Relaxed structures: I4/mmm SrGa4(103) on Pm-3n Nb3Pt(110)

2 cells of SrGa4(103) on 2 of Nb3Pt(110), with [010] along [1-11]; the film is strained by +5.0% and −4.1% in the plane and +0.0% along its normal. The learned potential PET-MAD placed the film on the substrate, for up to three pairs of terminations. DFT then relaxed up to 6 Å on each side of the interface, with the rest of the substrate held and the rest of the film rigid, and the same atoms of each slab alone.

The interface (40 Ga, 48 Nb, 16 Pt and 10 Sr atoms), relaxed in r2SCAN+rVV10:
114
Lattice="5.1591 7.2961 0 -5.1591 7.2961 0 0 0 40.32" pbc="T T F"
Nb 0.029 2.618 6.534
Nb -2.552 8.31 6.527
Nb 2.607 8.31 6.527
Nb 0.029 9.914 6.534
Pt 0.007 0.015 7.387
Pt 0.007 7.311 7.387
Pt -2.571 10.919 7.38
Pt 2.588 10.919 7.38
Nb -0.001 4.519 8.13
Nb -2.584 6.427 8.128
Nb 2.575 6.427 8.128
Nb -0.002 11.815 8.13
Nb -1.284 1.83 9.153
Nb -3.864 9.117 9.153
Nb -1.284 9.126 9.153
Nb 1.295 9.117 9.153
Nb -2.584 4.619 9.963
Nb 2.575 4.619 9.963
Nb -0.004 6.319 9.974
Nb -0.004 13.615 9.974
Pt 0.002 3.664 10.919
Pt -2.579 7.28 10.916
Pt 2.58 7.28 10.916
Pt 0.003 10.96 10.919
Nb 0 0.912 11.812
Nb 0 8.208 11.812
Nb -2.579 10.032 11.812
Nb 2.579 10.032 11.812
Nb -3.869 5.472 12.724
Nb -1.29 5.472 12.724
Nb 1.29 5.472 12.724
Nb 3.869 5.472 12.724
Nb 0 2.736 13.636
Nb -2.579 8.208 13.636
Nb 2.579 8.208 13.636
Nb 0 10.032 13.636
Pt 0 0 14.548
Pt -2.579 3.648 14.548
Pt 2.58 3.648 14.548
Pt 0 7.296 14.548
Nb 0.003 4.6 15.439
Nb -2.574 6.34 15.409
Nb 2.574 6.358 15.447
Nb 0.001 11.89 15.419
Nb 1.29 1.833 16.398
Nb -1.284 9.126 16.355
Nb 1.294 9.099 16.401
Nb 3.864 9.114 16.421
Nb -2.567 4.516 17.295
Nb 2.558 4.543 17.327
Nb 0.015 6.404 17.337
Nb -0.016 13.718 17.251
Pt -2.508 7.296 17.973
Pt -0.017 10.915 17.993
Pt -0.004 3.683 18.096
Pt 2.554 7.279 18.162
Nb 0.129 0.912 19.126
Nb 2.531 10.004 19.245
Nb -2.565 10.092 19.211
Nb -0.061 8.172 19.3
Nb 1.252 12.788 19.692
Nb 3.831 5.426 19.9
Nb -1.363 5.368 19.985
Nb 1.251 5.526 20.081
Ga -2.609 7.78 20.482
Ga 0.006 10.526 20.515
Ga -0.015 3.089 20.664
Ga 3.205 7.917 20.733
Ga -2.811 3.975 21.876
Ga -0.452 6.927 22.014
Ga 1.235 8.833 21.996
Ga 2.369 6.251 22.474
Sr -2.221 10.264 22.586
Sr -4.592 6.692 22.663
Ga 0.62 11.01 24.113
Ga -1.932 7.435 24.23
Ga 0.972 1.814 24.626
Ga 3.602 5.448 24.598
Sr 0.332 5.264 24.918
Sr 2.958 8.934 24.903
Ga -2.877 5.259 25.363
Ga -0.291 8.946 25.422
Ga -2.289 10.526 25.796
Ga 0.294 14.139 25.809
Ga 0.28 2.502 27.102
Ga 2.86 6.15 27.102
Ga -1.647 4.239 27.381
Ga 0.933 7.887 27.381
Sr -2.291 7.664 27.796
Sr 0.288 11.312 27.796
Ga 2.225 3.784 28.208
Ga 4.805 7.433 28.208
Ga 0.299 5.522 28.484
Ga 2.879 9.17 28.484
Ga -2.349 4.688 29.874
Ga 0.23 8.336 29.874
Ga -4.208 6.475 30.107
Ga -1.628 10.123 30.107
Sr 0.266 2.542 30.498
Sr 2.845 6.19 30.498
Ga -0.407 5.982 31.017
Ga 2.173 9.63 31.017
Ga -2.328 7.806 31.301
Ga 0.252 11.454 31.301
Ga -2.341 10.495 32.613
Ga 0.238 14.143 32.613
Ga 0.904 4.976 33.011
Ga 3.484 8.624 33.011
Sr -2.343 4.765 33.406
Sr 0.237 8.413 33.406
Ga 0.363 2.59 33.863
Ga 2.942 6.238 33.863
Ga -2.966 8.096 33.95
Ga -0.386 11.744 33.95

The strained slab of I4/mmm SrGa4(103) alone (40 Ga and 10 Sr atoms), relaxed in r2SCAN+rVV10:
50
Lattice="5.1591 7.2961 0 -5.1591 7.2961 0 0 0 25.6" pbc="T T F"
Ga -1.431 7.249 6.625
Ga 1.149 10.897 6.626
Ga 0.263 5.291 6.695
Ga 2.842 8.938 6.695
Sr -4.739 6.864 7.146
Sr -2.16 10.512 7.146
Ga -0.298 2.962 7.525
Ga 2.282 6.61 7.525
Ga -2.136 4.879 7.944
Ga 0.444 8.526 7.944
Ga -2.224 7.408 9.246
Ga 0.356 11.056 9.247
Ga 1.046 2.001 9.505
Ga 3.626 5.649 9.505
Sr 0.375 5.383 10.085
Sr 2.954 9.031 10.084
Ga -2.947 5.086 10.444
Ga -0.367 8.734 10.444
Ga -4.76 6.942 10.67
Ga -2.18 10.59 10.67
Ga 0.327 2.411 12.097
Ga 2.906 6.059 12.097
Ga -1.6 4.148 12.376
Ga 0.979 7.796 12.376
Sr -2.244 7.572 12.792
Sr 0.335 11.22 12.792
Ga 2.272 3.693 13.203
Ga 4.851 7.341 13.203
Ga 0.345 5.43 13.479
Ga 2.925 9.078 13.479
Ga -2.303 4.597 14.869
Ga 0.277 8.245 14.869
Ga -4.161 6.383 15.102
Ga -1.582 10.031 15.102
Sr 0.312 2.45 15.493
Sr 2.892 6.098 15.493
Ga -0.36 5.89 16.012
Ga 2.219 9.538 16.012
Ga -2.281 7.714 16.296
Ga 0.299 11.362 16.296
Ga -2.295 10.404 17.609
Ga 0.285 14.052 17.609
Ga 0.951 4.885 18.006
Ga 3.531 8.533 18.006
Sr -2.296 4.673 18.401
Sr 0.283 8.321 18.401
Ga 0.409 2.498 18.858
Ga 2.989 6.146 18.858
Ga -2.919 8.005 18.945
Ga -0.34 11.653 18.945

The interface (40 Ga, 48 Nb, 16 Pt and 10 Sr atoms), relaxed in r2SCAN+rVV10:
114
Lattice="5.1591 7.2961 0 -5.1591 7.2961 0 0 0 40.32" pbc="T T F"
Nb -0.002 4.402 6.721
Nb -2.581 6.551 6.716
Nb 2.578 6.551 6.716
Nb -0.002 11.698 6.721
Nb -1.29 1.823 7.58
Nb -3.868 9.116 7.584
Nb -1.29 9.119 7.58
Nb 1.291 9.116 7.584
Nb -2.579 4.573 8.229
Nb 2.58 4.573 8.229
Nb 0 6.372 8.229
Nb 0 13.668 8.229
Pt 0 3.697 9.385
Pt -2.579 7.244 9.389
Pt 2.581 7.244 9.389
Pt 0 10.993 9.385
Nb -0.002 0.901 10.152
Nb -0.002 8.197 10.152
Nb -2.584 10.043 10.152
Nb 2.575 10.043 10.152
Nb -3.866 5.467 11.105
Nb -1.286 5.47 11.106
Nb 1.293 5.467 11.105
Nb -1.286 12.766 11.106
Nb 0 2.736 12.013
Nb -2.579 8.208 12.013
Nb 2.579 8.208 12.013
Nb 0 10.032 12.013
Pt 0 0 12.925
Pt -2.579 3.648 12.925
Pt 2.58 3.648 12.925
Pt 0 7.296 12.925
Nb 0 4.56 13.837
Nb -2.579 6.384 13.837
Nb 2.579 6.384 13.837
Nb 0 11.856 13.837
Nb -1.29 1.824 14.749
Nb 1.29 1.824 14.749
Nb -1.29 9.12 14.749
Nb 1.29 9.12 14.749
Nb -2.588 4.564 15.686
Nb 2.566 4.585 15.705
Nb -0.003 6.378 15.723
Nb -0.011 13.666 15.679
Pt 0.005 3.637 16.592
Pt -2.57 7.305 16.552
Pt 2.566 7.33 16.578
Pt -0.028 10.917 16.582
Nb -0.009 0.952 17.427
Nb 0.01 8.234 17.539
Nb -2.607 10.02 17.456
Nb 2.568 10.015 17.474
Nb -1.307 5.422 18.422
Nb 1.292 5.526 18.439
Nb 3.885 5.518 18.375
Nb 1.264 12.716 18.398
Nb -2.57 8.082 19.146
Nb 0.019 2.677 19.295
Nb 2.571 8.245 19.287
Nb -0.133 10.127 19.324
Pt -5.06 7.364 20.046
Pt 2.598 3.693 20.09
Pt 2.47 10.894 20.147
Pt -0.108 7.238 20.267
Ga -0.079 4.66 20.937
Ga -2.524 6.052 20.918
Ga 2.789 6.3 20.949
Ga 1.025 9.082 21.618
Ga -0.47 1.08 22.212
Sr 0.113 12.165 22.169
Sr -2.297 8.767 22.345
Ga -2.014 3.037 22.536
Ga 2.074 4.522 22.488
Ga 0.321 6.502 22.718
Ga -2.345 5.773 23.764
Ga 0.292 9.439 24.093
Ga -4.434 7.453 24.33
Ga -1.805 11.049 24.503
Sr 2.736 7.304 24.747
Sr 0.153 3.643 24.863
Ga -0.505 7.108 25.11
Ga 2.121 10.836 25.109
Ga -2.501 8.725 25.526
Ga 0.139 12.484 25.482
Ga 0.08 0.775 26.849
Ga 2.66 4.423 26.849
Ga 0.733 6.16 27.128
Ga 3.312 9.809 27.128
Sr -2.491 5.937 27.544
Sr 0.089 9.585 27.544
Ga -3.134 9.353 27.956
Ga -0.554 13.001 27.956
Ga 0.099 3.795 28.232
Ga 2.679 7.443 28.232
Ga 0.03 6.609 29.622
Ga 2.61 10.258 29.622
Ga -1.828 8.396 29.855
Ga 0.751 12.044 29.855
Sr 0.066 0.815 30.246
Sr 2.645 4.463 30.246
Ga -0.607 4.255 30.765
Ga 1.973 7.903 30.765
Ga -2.527 6.079 31.049
Ga 0.052 9.727 31.049
Ga -2.541 8.768 32.361
Ga 0.038 12.416 32.361
Ga 0.705 3.249 32.759
Ga 3.284 6.897 32.759
Sr 0.037 6.686 33.154
Sr 2.616 10.334 33.154
Ga 0.163 0.863 33.611
Ga 2.742 4.511 33.611
Ga -3.166 6.369 33.698
Ga -0.586 10.017 33.698

The interface (40 Ga, 48 Nb, 16 Pt and 10 Sr atoms), relaxed in r2SCAN+rVV10:
114
Lattice="5.1591 7.2961 0 -5.1591 7.2961 0 0 0 40.32" pbc="T T F"
Nb 1.291 1.826 6.628
Nb -1.29 9.11 6.627
Nb 1.291 9.122 6.628
Nb 3.869 9.11 6.627
Nb -2.574 4.58 7.335
Nb 2.585 4.58 7.335
Nb 0.003 6.351 7.34
Nb 0.003 13.647 7.34
Pt -0.004 3.736 8.13
Pt -2.586 7.199 8.128
Pt 2.574 7.199 8.128
Pt -0.004 11.032 8.13
Nb -0.005 0.879 9.103
Nb -0.005 8.175 9.103
Nb -2.584 10.058 9.102
Nb 2.575 10.058 9.102
Nb -3.864 5.465 10.029
Nb -1.284 5.473 10.031
Nb 1.295 5.465 10.029
Nb -1.284 12.769 10.031
Nb -0.004 2.745 10.888
Nb -2.586 8.198 10.886
Nb 2.573 8.198 10.886
Nb -0.004 10.041 10.888
Pt 0 0 11.822
Pt -2.579 3.648 11.822
Pt 2.58 3.648 11.822
Pt 0 7.296 11.822
Nb 0 4.56 12.734
Nb -2.579 6.384 12.734
Nb 2.579 6.384 12.734
Nb 0 11.856 12.734
Nb -1.29 1.824 13.646
Nb 1.29 1.824 13.646
Nb -1.29 9.12 13.646
Nb 1.29 9.12 13.646
Nb -2.579 4.56 14.558
Nb 2.58 4.56 14.558
Nb 0 6.384 14.558
Nb 0 13.68 14.558
Pt 0.005 3.659 15.469
Pt -2.573 7.291 15.488
Pt 2.567 7.267 15.456
Pt 0.014 10.961 15.466
Nb -0.017 0.935 16.36
Nb 0 8.248 16.355
Nb -2.566 10.015 16.41
Nb 2.599 10.015 16.353
Nb -3.871 5.489 17.311
Nb -1.293 5.468 17.346
Nb 1.286 5.452 17.319
Nb -1.297 12.738 17.31
Nb 2.585 8.175 18.138
Nb 0.035 2.682 18.208
Nb -2.59 8.243 18.249
Nb 0.002 10.071 18.173
Pt -5.097 7.214 19.036
Pt 0.059 7.367 18.957
Pt 2.504 10.89 18.968
Pt 2.527 3.73 19.106
Nb -0.062 4.563 19.998
Nb -2.346 6.327 19.993
Nb 2.651 6.477 20.016
Nb -0.021 11.839 20.075
Ga -1.333 9.115 20.544
Ga 3.724 9.171 20.453
Ga 0.295 6.773 21.465
Ga 2.237 11.389 21.514
Sr -4.553 7.728 22.192
Sr 2.642 4.269 22.362
Ga 2.329 8.002 22.407
Ga -0.5 3.635 22.469
Ga 0.358 9.814 22.496
Ga -1.807 6.019 22.72
Ga 0.242 12.287 23.944
Ga -2.273 8.736 24.079
Ga 3.472 6.832 24.39
Ga 0.815 3.031 24.528
Sr 0.3 6.689 24.942
Sr 2.794 10.237 24.925
Ga -2.955 6.3 25.09
Ga -0.444 10.068 25.193
Ga 2.767 4.5 25.547
Ga 0.255 0.732 25.588
Ga 0.169 3.715 26.932
Ga 2.749 7.363 26.932
Ga -1.758 5.452 27.211
Ga 0.822 9.1 27.211
Sr -2.402 8.876 27.627
Sr 0.178 12.524 27.627
Ga -0.465 1.349 28.039
Ga 2.114 4.997 28.039
Ga 0.188 6.735 28.315
Ga 2.768 10.383 28.315
Ga -2.46 5.901 29.704
Ga 0.119 9.549 29.704
Ga -4.319 7.688 29.937
Ga -1.739 11.336 29.937
Sr 0.155 3.754 30.328
Sr 2.734 7.402 30.328
Ga -0.518 7.195 30.847
Ga 2.062 10.843 30.847
Ga -2.438 9.019 31.132
Ga 0.141 12.667 31.132
Ga 0.127 0.764 32.444
Ga 2.707 4.412 32.444
Ga -1.786 2.541 32.842
Ga 0.794 6.189 32.842
Sr -2.454 5.978 33.236
Sr 0.126 9.626 33.236
Ga 0.252 3.802 33.694
Ga 2.831 7.45 33.694
Ga -3.076 9.309 33.781
Ga -0.497 12.957 33.781
